Relaxed point defects in W2N3 (Cm)

Each is one defect in a periodic cell, named by the atoms that it adds and removes. Nearby atoms may have rearranged, and its site needn't be the most stable one. Unless it was free, the lattice is the bulk crystal's, which may come from another functional.

Br in place of one N atom (BrN47W32), relaxed in r2SCAN:
80
Lattice="-9.9825 0 -0.0009 1.6808 8.5913 -5.0704 1.6808 -8.5913 -5.0704" pbc="T T T"
N -5.845 -1.38 -8.836
N -0.8 -1.355 -8.791
N 1.771 0.002 -8.79
N -5.845 1.383 -8.836
N -0.799 1.359 -8.79
Br -3.565 0.002 -8.311
W -4.098 -4.274 -7.447
W 0.879 -4.276 -7.427
W -6.667 0.002 -7.412
W -1.284 0.002 -7.355
W -4.098 4.278 -7.447
W 0.879 4.279 -7.427
N -4.917 -5.696 -6.322
N 0.058 -5.711 -6.293
N -7.495 -4.269 -6.269
N -2.496 -4.285 -6.266
N 0.087 -2.854 -6.254
N -4.892 -2.84 -6.282
N -7.404 -1.425 -6.255
N -7.404 1.428 -6.255
N -4.892 2.843 -6.282
N 0.087 2.858 -6.254
N -7.495 4.273 -6.269
N -2.496 4.289 -6.266
N -4.917 5.7 -6.322
N 0.058 5.714 -6.293
N -2.323 -1.402 -6.235
N -5.009 0.002 -6.215
N 0.146 0.002 -6.176
N -2.323 1.405 -6.235
W -5.803 -4.272 -5.096
W -0.817 -4.292 -5.074
W -5.803 4.275 -5.096
W -0.817 4.295 -5.074
W -5.837 -7.067 -5.047
W -0.784 -7.134 -4.965
W -8.289 -5.726 -4.975
W -3.283 -5.745 -4.97
W -8.242 0.002 -5.009
W -3.267 0.002 -5.039
W -8.289 5.729 -4.974
W -3.283 5.748 -4.97
W -5.837 7.071 -5.047
W -0.784 7.138 -4.966
W -8.255 -2.846 -4.934
W -3.258 -2.84 -4.948
W -0.748 -1.452 -4.895
W -5.749 -1.446 -4.933
W -5.749 1.449 -4.933
W -0.748 1.455 -4.895
W -8.255 2.849 -4.934
W -3.258 2.844 -4.948
N -4.997 -5.645 -3.778
N -4.997 5.649 -3.778
N 0.007 -5.658 -3.74
N -7.382 -4.299 -3.724
N -2.404 -4.309 -3.721
N 0.025 -2.954 -3.704
N -4.96 -2.942 -3.729
N -7.436 -1.378 -3.691
N -2.465 -1.368 -3.699
N -4.873 0.002 -3.696
N 0.126 0.002 -3.67
N -7.436 1.381 -3.691
N -2.465 1.371 -3.699
N -4.96 2.945 -3.729
N 0.025 2.957 -3.704
N -7.382 4.302 -3.724
N -2.404 4.313 -3.721
N 0.007 5.662 -3.74
W -8.269 0.002 -2.345
W -3.303 0.002 -2.35
N -9.139 -1.438 -1.252
N -9.139 1.442 -1.252
N -4.11 -1.446 -1.211
N -6.657 0.002 -1.174
N -1.693 0.002 -1.195
N -4.11 1.45 -1.211
W -4.974 0.002 -0.026
W -0.023 0.002 -0.022
